Relaxed structures from a DFT study of these cases:
- an O vacancy near the interface of amorphous HfO2 on amorphous In2O3
- an O vacancy with added 2 H near the interface of amorphous HfO2 on amorphous In2O3

They can include metastable forms and reference structures, such as a clean host or a free molecule. Learned potentials proposed many of the starting structures, and made any amorphous part.

A periodic cell (H2Hf40In52O157, charge +2), relaxed in HSE06:
251
Lattice="11 0 0 0 11 0 0 0 26.2338" pbc="T T T"
O 10.87 9.507 0.014
Hf 7.719 8.131 0.238
Hf 5.55 5.52 0.312
O 9.518 7.196 0.319
O 5.781 9.486 0.296
O 10.961 4.547 0.385
In 1.775 5.661 0.545
O 3.848 6.46 0.512
O 1.018 0.863 0.586
In 9.813 0.239 0.671
O 7.707 0.882 0.764
O 2.677 3.676 0.997
O 2.725 9.711 1.12
In 4.223 8.314 1.342
In 5.691 0.375 1.402
In 0.716 2.909 1.419
O 3.749 1.303 1.609
O 6.466 7.157 1.582
O 8.633 9.383 1.673
O 9.865 1.989 1.949
In 10.735 8.332 1.881
In 7.896 2.876 2.029
O 1.493 7.198 2.047
O 5.547 4.645 2.097
In 2.074 0.183 2.456
O 6.074 2.053 2.642
In 4.179 3.109 2.679
O 0.912 4.719 2.894
O 0.211 10.145 3.054
O 8.173 4.713 3.155
O 1.294 1.965 3.318
In 7.473 9.333 3.336
O 5.6 10.261 3.27
In 6.35 6.064 3.421
O 4.256 7.555 3.353
In 10.107 5.386 3.59
In 2.355 6.47 3.747
O 10.029 7.469 3.714
In 10.235 1.546 4
O 8.202 2.058 4.105
O 3.455 4.564 4.129
O 7.15 7.672 4.408
O 2.64 10.618 4.532
In 6.291 1.028 4.598
In 1.563 3.63 4.624
O 4.313 2.086 4.657
In 4.198 9.114 4.806
O 10.388 3.508 4.913
In 0.752 9.619 5.017
O 7.85 10.517 4.981
O 2.218 8.083 5.212
In 8.094 3.793 5.286
O 6.292 5.145 5.383
O 1.278 5.628 5.523
In 8.896 7.597 5.566
O 10.682 0.517 5.721
O 9.17 5.579 5.681
In 4.728 3.794 5.814
In 3.178 0.941 6.143
O 6.652 2.525 6.224
O 5.052 10.771 6.153
O 1.814 2.611 6.423
O 10.306 8.933 6.438
O 4.58 8.004 6.617
In 8.969 10.605 6.682
In 10.758 4.886 6.844
In 2.579 6.786 6.908
O 7.555 7.927 7.137
O 4.107 5.292 7.201
In 5.953 6.427 7.165
O 4.191 2.422 7.481
In 0.318 1.669 7.567
O 9.829 3.208 7.725
O 1.861 10.992 7.657
In 5.659 9.474 7.812
In 6.023 1.524 7.927
O 1.48 5.067 8.123
O 7.384 10.869 8.102
O 10.101 0.167 8.416
O 1.511 7.751 8.39
In 2.934 3.705 8.535
O 9.794 6.061 8.486
O 7.169 5.259 8.638
In 0.42 9.464 8.567
O 4.673 0.021 9.023
In 8.174 7.332 9.059
O 5.941 7.858 9.091
O 1.51 2.235 9.39
In 9.008 4.111 9.43
In 2.671 0.446 9.643
In 0.598 6.245 9.56
O 9.622 8.867 9.648
O 6.462 2.36 9.762
In 8.651 10.939 10.003
O 4.039 4.35 10.111
In 6.054 4.425 10.197
O 1.426 10 10.422
O 10.671 4.627 10.575
O 9.393 1.954 10.67
In 5.482 0.856 10.885
O 6.696 10.178 10.968
In 5.638 8.062 11.126
In 0.429 2.777 11.168
O 7.897 7.447 11.164
O 3.564 7.465 11.211
O 7.888 4.369 11.327
O 3.561 1.262 11.41
O 0.588 7.128 11.417
O 5.736 5.951 11.664
In 9.755 8.282 11.746
In 3.685 5.458 11.908
In 2.03 8.647 11.879
O 1.93 4.304 11.958
O 9.089 10.322 12.012
In 8.461 2.709 12.451
O 6.719 1.313 12.561
In 7.587 6.03 12.723
O 0.942 1.507 12.837
In 0.208 5.454 12.771
O 10.3 3.636 13.045
In 2.966 2.479 13.086
O 5.865 8.65 13.144
O 4.537 3.834 13.223
O 0.236 9.012 13.242
In 7.269 10.193 13.186
H 6.302 1.786 13.293
O 9.498 6.788 13.308
In 10.457 10.921 13.439
O 3.193 9.179 13.514
H 3.693 6.295 13.898
O 9.256 1.512 14.042
O 7.235 3.329 14.211
O 1.671 3.782 14.455
O 6.527 5.986 14.538
O 3.709 1.102 14.599
O 0.77 6.351 14.641
O 8.837 9.328 14.586
Hf 0.146 2.58 14.682
Hf 4.574 8.207 14.719
In 2.299 10.507 14.798
Hf 5.518 4.179 14.924
O 6.91 0.288 15.086
Hf 10.49 7.972 15.069
O 0.522 0.49 15.22
Hf 2.367 5.444 15.544
Hf 8.021 2.106 15.7
O 9.675 3.518 15.737
O 6.304 8.435 15.749
O 1.259 8.808 15.656
O 3.691 3.933 15.984
O 3.928 9.743 16.027
Hf 4.962 0.622 16.201
O 9.162 6.42 16.189
O 3.414 7.14 16.159
O 5.966 2.528 16.315
Hf 7.164 6.788 16.477
Hf 8.093 9.95 16.451
O 9.179 0.699 16.614
O 0.915 2.409 16.69
O 5.808 5.268 16.758
O 10.005 9.126 16.85
Hf 9.394 4.685 17.328
O 1.727 5.032 17.344
Hf 2.298 8.486 17.336
Hf 0.134 0.741 17.461
O 6.304 10.695 17.458
O 3.654 1.132 17.605
O 8.075 3.153 17.563
Hf 2.62 3.084 17.673
O 7.776 8.305 17.761
O 1.522 10.338 17.88
Hf 6.308 3.927 18.105
O 0.727 7.442 18.095
O 7.695 5.573 18.298
O 4.452 3.365 18.588
O 10.638 4.439 18.797
O 8.541 10.286 18.822
Hf 9.976 8.572 18.851
O 1.533 1.619 18.992
O 10.099 1.537 19.056
O 3.231 9.012 19.13
Hf 6.602 9.645 19.119
Hf 2.952 0.103 19.395
Hf 1.227 5.805 19.375
O 5.851 7.822 19.4
O 3.157 6.268 19.539
O 2.161 3.868 19.608
O 9.045 7.202 19.928
O 4.995 10.693 19.913
Hf 0.261 2.899 20.147
O 6.146 4.446 20.131
Hf 7.153 6.391 20.262
O 10.552 9.89 20.251
Hf 8.965 0.554 20.439
Hf 4.031 7.656 20.503
O 7.23 1.775 20.611
Hf 4.117 3.614 20.552
O 0.48 7.412 20.596
O 3.691 1.653 20.802
O 7.219 10.215 21.051
O 0.317 4.88 21.174
O 1.971 10.694 21.218
O 8.453 5.103 21.303
O 9.618 2.429 21.36
O 5.468 6.644 21.518
Hf 5.657 0.738 21.55
Hf 0.861 9.06 21.743
Hf 7.46 3.467 21.86
Hf 9.919 6.499 21.856
O 1.127 2.436 21.984
O 3.218 4.688 21.974
O 7.802 7.545 22.031
O 2.779 8.04 22.033
O 5.393 2.814 22.161
O 9.341 0.076 22.382
O 10.017 8.483 22.642
O 4.277 10.91 22.745
Hf 2.504 1.044 22.817
Hf 8.051 9.527 22.897
Hf 1.344 4.414 23.007
O 0.7 6.445 23.149
O 6.456 4.775 23.194
Hf 10.248 1.734 23.301
Hf 6.448 6.802 23.395
O 6.798 0.3 23.522
O 8.237 2.767 23.542
Hf 4.442 4.378 23.63
O 6.152 8.83 23.641
O 0.843 0.561 23.824
O 3.007 2.805 23.814
O 1.147 9.008 23.834
O 9.292 6.232 23.929
O 10.789 3.602 23.987
O 4.548 6.416 23.995
Hf 2.603 7.292 24.015
O 2.501 5.203 24.496
Hf 5.021 10.292 24.558
Hf 10.463 7.855 24.704
O 8.572 8.975 24.8
O 3.15 0.44 24.878
O 3.495 8.914 24.935
O 9.366 1.081 25.038
Hf 7.441 1.734 25.114
In 9.412 4.647 25.272
O 6.902 6.553 25.403
O 4.974 3.88 25.524
Hf 1.753 10.127 25.538
O 5.487 1.121 25.589
O 1.244 7.31 25.594
In 3.539 2.252 25.884
O 7.86 3.565 26.194
